Relaxed surfaces of LaY5Cu4 (P4/m)

Miller indices refer to the conventional cell with roughly a = 8.1 Å, c = 3.8 Å. A slab's termination, or an adsorbate's site, needn't be the most stable one. Unless it was free, the lattice is the bulk crystal's, which may come from another functional.

A (001) slab (12 Cu, 3 La and 15 Y atoms), relaxed in r2SCAN with the first 10 atoms held:
30
Lattice="7.7865 0 0 0 7.7865 0 0 0 25.5699" pbc="T T F"
Y 2.703 1.329 11.792
Y 6.457 2.703 11.792
Y 1.329 5.083 11.792
Y 5.083 6.457 11.792
La 0 0 13.778
Cu 4.803 0.943 13.778
Cu 0.943 2.983 13.778
Y 3.893 3.893 13.778
Cu 6.843 4.803 13.778
Cu 2.983 6.843 13.778
Y 2.602 1.36 8.03
Y 6.426 2.602 8.03
Y 1.36 5.184 8.03
Y 5.184 6.426 8.03
Cu 4.817 0.952 9.732
Cu 0.952 2.969 9.732
Cu 6.834 4.817 9.732
Cu 2.969 6.834 9.732
La 0 0 9.784
Y 3.893 3.893 9.831
Y 2.654 1.396 15.771
Y 6.391 2.654 15.771
Y 1.396 5.132 15.771
Y 5.132 6.391 15.771
Cu 4.765 0.928 17.575
Cu 0.928 3.021 17.575
Cu 6.858 4.765 17.575
Cu 3.021 6.858 17.575
La 0 0 17.929
Y 3.893 3.893 17.983

A (111) slab (16 Cu, 4 La and 20 Y atoms), relaxed in r2SCAN with the first 16 atoms held:
40
Lattice="8.7411 0 0 1.8049 8.5527 0 0 0 27.9703" pbc="T T F"
Y 4.85 7.604 11.623
Cu 2.474 5.581 11.822
Y 1.821 2.728 12.608
La 5.131 4.161 12.666
Y 8.442 5.595 12.723
Y 10.404 8.438 12.666
Cu 7.789 2.742 13.51
Y 5.413 0.719 13.708
Cu 2.486 0.159 14.262
Cu 5.972 6.7 14.29
Y 3.045 6.14 14.845
Cu 9.41 4.117 15.043
Y 8.757 1.264 15.829
La 3.326 2.698 15.887
Y 6.637 4.132 15.944
Y 8.599 6.974 15.887
Cu 7.483 1.289 8.161
Y 4.884 0.013 8.605
Cu 5.5 2.673 8.671
La 7.303 5.046 9.023
Cu 4.203 7.23 8.992
Y 1.586 1.521 9.265
Y 3.608 4.458 9.506
Y 10.043 7.211 9.555
Cu 0.915 4.202 10.309
Y 7.19 2.078 10.747
Cu 4.228 1.665 10.823
Cu 7.744 7.983 11.152
Cu 5.995 1.303 16.71
Y 5.435 7.863 16.97
Cu 4.31 5.268 17.474
Cu 2.586 7.426 17.463
Y 1.414 4.799 17.806
Cu 7.803 2.804 18.216
Y 9.045 8.508 18.854
Y 5.016 2.87 18.956
Y 7.084 5.584 19.216
La 1.587 1.595 19.324
Cu 6.078 8.468 19.542
Y 3.749 6.527 19.83

A (001) slab (24 Cu, 6 La and 30 Y atoms), relaxed in r2SCAN:
60
Lattice="7.7865 0 0 0 15.573 0 0 0 27.5559" pbc="T T F"
Y 2.568 9.081 8.181
Y 6.535 10.366 8.159
Y 1.251 12.994 8.159
Y 5.218 14.279 8.181
La 0.137 0.638 9.451
Y 3.893 3.893 9.518
La 7.65 7.148 9.451
Cu 1.006 10.727 9.79
Y 3.893 11.68 9.827
Cu 6.78 12.632 9.79
Cu 4.837 1.046 9.901
Cu 2.95 6.741 9.901
Cu 4.821 8.68 9.883
Cu 2.965 14.679 9.883
Cu 1.035 3.25 10.059
Cu 6.751 4.536 10.059
Y 6.586 10.245 11.621
Y 1.2 13.115 11.621
Y 2.522 8.942 11.699
Y 5.264 14.417 11.699
Y 2.74 1.512 11.855
Y 5.046 6.274 11.855
Y 6.323 2.727 11.976
Y 1.463 5.06 11.976
Y 3.893 11.68 13.37
Cu 4.78 8.735 13.622
Cu 0.953 10.778 13.597
Cu 6.834 12.582 13.597
Cu 3.006 14.624 13.622
La 0 0 13.778
La 0 7.787 13.778
Cu 4.78 0.949 13.933
Cu 3.006 6.838 13.933
Cu 0.953 2.991 13.959
Cu 6.834 4.795 13.959
Y 3.893 3.893 14.185
Y 6.323 10.513 15.58
Y 1.463 12.846 15.58
Y 2.74 9.299 15.701
Y 5.046 14.061 15.701
Y 2.522 1.156 15.857
Y 6.586 2.458 15.935
Y 1.2 5.328 15.935
Y 5.264 6.631 15.857
Cu 1.035 11.037 17.497
Cu 6.751 12.323 17.497
Cu 4.821 0.894 17.673
Y 3.893 3.893 17.729
Cu 2.965 6.893 17.673
Cu 4.837 8.832 17.655
Cu 2.95 14.527 17.655
Cu 1.006 2.941 17.766
Cu 6.78 4.846 17.766
Y 3.893 11.68 18.038
La 0.137 8.425 18.104
La 7.65 14.935 18.104
Y 2.568 1.294 19.375
Y 6.535 2.579 19.397
Y 1.251 5.207 19.397
Y 5.218 6.492 19.375
